Relaxed structures: Pmc21 AlGaN2(010) [wurtzite (10-10)] on P-3m1 MgAl2C2(10-11)

4 cells of AlGaN2(010) on 3 of MgAl2C2(10-11), with [201] along [1-10-1]; the film is strained by +2.8% and −0.8% in the plane and −0.7% along its normal. The learned potential PET-MAD placed the film on the substrate, for up to three pairs of terminations. DFT then relaxed up to 6 Å on each side of the interface, with the rest of the substrate held and the rest of the film rigid, and the same atoms of each slab alone.

The interface (74 Al, 42 C, 32 Ga, 21 Mg and 64 N atoms), relaxed in r2SCAN+rVV10:
233
Lattice="-5.0493 -6.4559 0 5.0493 -6.4559 0 0 0 51.84" pbc="T T F"
Al -0.003 -10.642 6.606
Al -1.686 -4.186 6.606
Al 1.68 -4.186 6.606
C -1.684 -9.737 7.047
C 1.682 -9.737 7.047
C -0.001 -3.281 7.047
Mg -3.364 -7.785 7.182
Mg 0.002 -7.785 7.182
Mg 3.369 -7.785 7.182
C -0.001 -12.511 7.42
C -1.685 -6.055 7.42
C 1.682 -6.055 7.42
Al -3.369 -5.281 8.13
Al -0.003 -5.281 8.13
Al 3.364 -5.281 8.13
Al -1.683 -9.259 9.006
Al 1.683 -9.259 9.006
Al 0 -2.803 9.006
C -3.366 -8.408 9.686
C 0 -8.408 9.686
C 3.366 -8.408 9.686
Mg -1.684 -6.582 9.892
Mg 1.682 -6.582 9.892
Mg -0.001 -0.126 9.892
C -3.366 -4.766 10.063
C 0 -4.766 10.063
C 3.366 -4.766 10.063
Al -0.001 -10.354 10.686
Al -1.684 -3.898 10.686
Al 1.683 -3.898 10.686
Al -3.366 -7.944 11.643
Al 0 -7.944 11.643
Al 3.366 -7.944 11.643
C -1.683 -7.09 12.3
C 1.683 -7.09 12.3
C 0 -0.635 12.3
Mg -3.366 -5.266 12.466
Mg 0 -5.266 12.466
Mg 3.366 -5.266 12.466
C 0 -9.896 12.631
C -1.683 -3.441 12.631
C 1.683 -3.441 12.631
Al -1.683 -9.043 13.289
Al 1.683 -9.043 13.289
Al 0 -2.587 13.289
Al -1.683 -6.627 14.244
Al 1.683 -6.627 14.244
Al 0 -0.171 14.244
C -3.366 -5.774 14.902
C 0 -5.774 14.902
C 3.366 -5.774 14.902
Mg 0 -10.405 15.067
Mg -1.683 -3.949 15.067
Mg 1.683 -3.949 15.067
C -1.683 -8.58 15.232
C 1.683 -8.58 15.232
C 0 -2.124 15.232
Al -3.366 -7.727 15.89
Al 0 -7.727 15.89
Al 3.366 -7.727 15.89
Al -3.366 -5.311 16.845
Al 0 -5.311 16.845
Al 3.366 -5.311 16.845
C 0 -10.914 17.503
C -1.683 -4.458 17.503
C 1.683 -4.458 17.503
Mg -1.683 -9.089 17.668
Mg 1.683 -9.089 17.668
Mg 0 -2.633 17.668
C -3.366 -7.264 17.834
C 0 -7.264 17.834
C 3.366 -7.264 17.834
Al -0.005 -12.858 18.483
Al -1.68 -6.409 18.493
Al 1.685 -6.404 18.479
Al 0.051 -10.478 19.48
Al -1.729 -4.025 19.486
Al 1.682 -3.998 19.457
C -1.675 -9.589 20.074
C -0.009 -3.141 20.089
C 1.685 -9.624 20.204
Mg -3.4 -7.726 20.173
Mg 0.076 -7.811 20.262
Mg 3.324 -7.815 20.281
C 0.043 -12.398 20.421
C 1.686 -5.954 20.419
C -1.724 -5.942 20.434
Al -0.038 -5.13 21.084
Al 3.416 -5.114 21.073
Al -3.368 -5.189 21.292
Al -1.668 -8.951 21.962
Al -0.031 -2.583 22.015
Al 1.681 -9.188 22.198
C 0.011 -8.29 22.705
C 3.347 -8.315 22.724
Mg 1.71 -6.609 22.665
C -3.373 -8.385 22.823
C 3.369 -4.774 22.983
C -0.002 -4.699 23.004
Al 1.725 -3.885 23.288
Mg 4.537 -6.652 23.468
Mg -1.203 -6.628 23.517
C -3.373 -4.405 23.543
Al -0.271 -10.112 23.738
Al -1.477 -3.635 23.825
Ga 1.389 -10.091 25.608
N -0.569 -9.977 25.627
N -0.764 -6.741 25.643
N 4.453 -6.734 25.613
Ga -3.767 -6.754 25.718
Ga 1.111 -6.771 25.749
N -0.815 -3.509 25.667
Ga 1.115 -3.493 25.697
Al -1.23 -8.405 26.416
Al 3.828 -5.13 26.378
Al -1.253 -1.841 26.424
N -3.13 -8.398 26.52
N 1.909 -8.357 26.458
Al -1.258 -5.156 26.515
N 1.894 -5.142 26.46
N -3.112 -5.185 26.602
N -0.65 -11.595 28.231
N -0.625 -8.373 28.237
N -0.629 -1.908 28.239
Al 1.261 -8.388 28.268
Al -3.812 -5.15 28.321
N -0.594 -5.141 28.278
Al 1.286 -5.144 28.294
Al 1.261 -1.914 28.3
Ga -1.254 -9.982 29.143
N 1.831 -9.986 29.118
N -3.22 -6.764 29.133
Ga -1.253 -6.763 29.149
N 1.831 -6.77 29.106
Ga 3.791 -6.754 29.145
Ga -1.254 -3.523 29.147
N 1.835 -3.529 29.118
N -0.699 -9.985 31.021
Ga 1.262 -9.989 30.98
Ga -3.787 -6.761 30.98
N -0.699 -6.757 31.021
Ga 1.262 -6.761 30.98
N 4.35 -6.757 31.021
N -0.699 -3.529 31.021
Ga 1.262 -3.533 30.98
N -3.159 -8.38 31.89
Al -1.265 -8.373 31.863
N 1.891 -8.38 31.89
N -3.159 -5.152 31.89
N 1.891 -5.152 31.89
Al -1.265 -5.145 31.863
Al 3.784 -5.145 31.863
Al -1.265 -1.917 31.863
N -0.632 -11.606 33.638
N -0.632 -8.378 33.638
N -0.632 -5.15 33.638
N -0.632 -1.922 33.638
Al 1.26 -8.373 33.666
Al -3.79 -5.145 33.666
Al 1.26 -5.145 33.666
Al 1.26 -1.917 33.666
Ga -1.264 -9.988 34.549
N 1.825 -9.985 34.507
N -3.225 -6.757 34.507
Ga -1.264 -6.76 34.549
N 1.825 -6.757 34.507
Ga 3.786 -6.76 34.549
Ga -1.264 -3.532 34.549
N 1.825 -3.529 34.507
N -0.699 -9.985 36.419
Ga 1.262 -9.989 36.377
Ga -3.787 -6.761 36.377
N -0.699 -6.757 36.419
Ga 1.262 -6.761 36.377
N 4.35 -6.757 36.419
N -0.699 -3.529 36.419
Ga 1.262 -3.533 36.377
N -3.159 -8.38 37.287
Al -1.265 -8.373 37.261
N 1.891 -8.38 37.287
N -3.159 -5.152 37.287
N 1.891 -5.152 37.287
Al -1.265 -5.145 37.261
Al 3.784 -5.145 37.261
Al -1.265 -1.917 37.261
N -0.632 -11.606 39.036
N -0.632 -8.378 39.036
N -0.632 -5.15 39.036
N -0.632 -1.922 39.036
Al 1.26 -8.373 39.063
Al -3.79 -5.145 39.063
Al 1.26 -5.145 39.063
Al 1.26 -1.917 39.063
Ga -1.264 -9.988 39.946
N 1.825 -9.985 39.905
N -3.225 -6.757 39.905
Ga -1.264 -6.76 39.946
N 1.825 -6.757 39.905
Ga 3.786 -6.76 39.946
Ga -1.264 -3.532 39.946
N 1.825 -3.529 39.905
N -0.692 -9.989 41.816
Ga 1.278 -9.988 41.783
Ga -3.772 -6.76 41.783
N -0.692 -6.761 41.816
Ga 1.278 -6.76 41.783
N 4.358 -6.761 41.816
N -0.692 -3.533 41.816
Ga 1.278 -3.532 41.783
Al -1.274 -8.375 42.608
Al -1.274 -5.147 42.608
Al 3.776 -5.147 42.608
Al -1.274 -1.919 42.608
N -3.159 -8.374 42.675
N 1.89 -8.374 42.675
N -3.159 -5.146 42.675
N 1.89 -5.146 42.675
N -0.617 -11.603 44.434
N -0.617 -8.375 44.434
N -0.617 -5.147 44.434
N -0.617 -1.919 44.434
Al 1.276 -8.375 44.524
Al -3.774 -5.147 44.524
Al 1.276 -5.147 44.524
Al 1.276 -1.919 44.524
Ga -1.423 -9.989 45.055
Ga -1.423 -6.761 45.055
Ga 3.627 -6.761 45.055
Ga -1.423 -3.533 45.055
N 1.824 -9.989 45.247
N -3.226 -6.761 45.247
N 1.824 -6.761 45.247
N 1.824 -3.533 45.247

The strained slab of Pmc21 AlGaN2(010) [wurtzite (10-10)] alone (32 Al, 32 Ga and 64 N atoms), relaxed in r2SCAN+rVV10:
128
Lattice="-5.0493 -6.4559 0 5.0493 -6.4559 0 0 0 33.6" pbc="T T F"
N -0.656 -10.016 7.02
N -0.656 -6.788 7.02
N 4.393 -6.788 7.02
N -0.656 -3.56 7.02
Ga 1.146 -10.017 7.196
Ga -3.903 -6.789 7.196
Ga 1.146 -6.789 7.196
Ga 1.146 -3.561 7.196
Al -1.209 -8.402 7.733
Al -1.209 -5.175 7.732
Al 3.84 -5.174 7.732
Al -1.209 -1.947 7.732
N -3.102 -8.403 7.827
N 1.947 -8.403 7.827
N -3.102 -5.175 7.827
N 1.947 -5.175 7.827
N -0.602 -11.63 9.59
N -0.602 -8.402 9.59
Al 1.282 -8.403 9.649
Al -3.768 -5.175 9.649
N -0.602 -5.174 9.59
Al 1.282 -5.175 9.649
N -0.602 -1.946 9.59
Al 1.282 -1.947 9.649
N 1.861 -10.017 10.449
N -3.189 -6.789 10.449
N 1.861 -6.789 10.449
N 1.861 -3.561 10.449
Ga -1.22 -10.016 10.477
Ga -1.22 -6.788 10.477
Ga 3.829 -6.788 10.477
Ga -1.22 -3.56 10.477
Ga 1.29 -10.017 12.317
Ga -3.76 -6.789 12.317
Ga 1.29 -6.789 12.317
Ga 1.29 -3.561 12.317
N -0.672 -10.013 12.358
N -0.672 -6.785 12.358
N 4.378 -6.785 12.358
N -0.672 -3.557 12.358
N -3.131 -8.407 13.227
Al -1.238 -8.4 13.2
N 1.919 -8.407 13.227
N -3.131 -5.179 13.227
Al -1.238 -5.172 13.2
N 1.919 -5.179 13.227
Al 3.812 -5.172 13.2
Al -1.238 -1.944 13.2
N -0.605 -11.634 14.976
N -0.604 -8.406 14.976
Al 1.288 -8.4 15.003
Al -3.762 -5.173 15.003
N -0.604 -5.178 14.976
Al 1.288 -5.173 15.003
N -0.604 -1.95 14.976
Al 1.287 -1.945 15.003
N 1.852 -10.013 15.844
N -3.197 -6.785 15.844
N 1.852 -6.785 15.844
N 1.852 -3.557 15.844
Ga -1.236 -10.015 15.886
Ga -1.236 -6.787 15.886
Ga 3.813 -6.787 15.886
Ga -1.236 -3.559 15.886
Ga 1.29 -10.017 17.715
Ga -3.76 -6.789 17.715
Ga 1.29 -6.789 17.715
Ga 1.29 -3.561 17.715
N -0.672 -10.013 17.756
N -0.672 -6.785 17.756
N 4.378 -6.785 17.756
N -0.672 -3.557 17.756
N -3.131 -8.407 18.624
Al -1.238 -8.4 18.598
N 1.919 -8.407 18.624
N -3.131 -5.179 18.624
Al -1.238 -5.172 18.598
N 1.919 -5.179 18.624
Al 3.812 -5.172 18.598
Al -1.238 -1.944 18.598
N -0.605 -11.634 20.373
N -0.604 -8.406 20.373
Al 1.288 -8.4 20.4
Al -3.762 -5.173 20.4
N -0.604 -5.178 20.373
Al 1.288 -5.173 20.4
N -0.604 -1.95 20.373
Al 1.287 -1.945 20.4
N 1.852 -10.013 21.242
N -3.197 -6.785 21.242
N 1.852 -6.785 21.242
N 1.852 -3.557 21.242
Ga -1.236 -10.015 21.283
Ga -1.236 -6.787 21.283
Ga 3.813 -6.787 21.283
Ga -1.236 -3.559 21.283
Ga 1.305 -10.016 23.12
Ga -3.744 -6.788 23.12
Ga 1.305 -6.788 23.12
Ga 1.305 -3.56 23.12
N -0.664 -10.017 23.153
N -0.664 -6.789 23.153
N 4.385 -6.789 23.153
N -0.664 -3.561 23.153
Al -1.246 -8.402 23.945
Al -1.246 -5.175 23.945
Al 3.804 -5.175 23.945
Al -1.246 -1.947 23.945
N -3.132 -8.402 24.012
N 1.918 -8.402 24.012
N -3.132 -5.174 24.012
N 1.918 -5.174 24.012
N -0.589 -11.63 25.771
N -0.589 -8.402 25.771
N -0.589 -5.175 25.771
N -0.589 -1.947 25.771
Al 1.303 -8.403 25.861
Al -3.746 -5.175 25.861
Al 1.303 -5.175 25.861
Al 1.303 -1.947 25.861
Ga -1.395 -10.017 26.392
Ga -1.395 -6.789 26.392
Ga 3.655 -6.789 26.392
Ga -1.395 -3.561 26.392
N 1.851 -10.017 26.584
N -3.198 -6.789 26.584
N 1.851 -6.789 26.584
N 1.851 -3.561 26.584
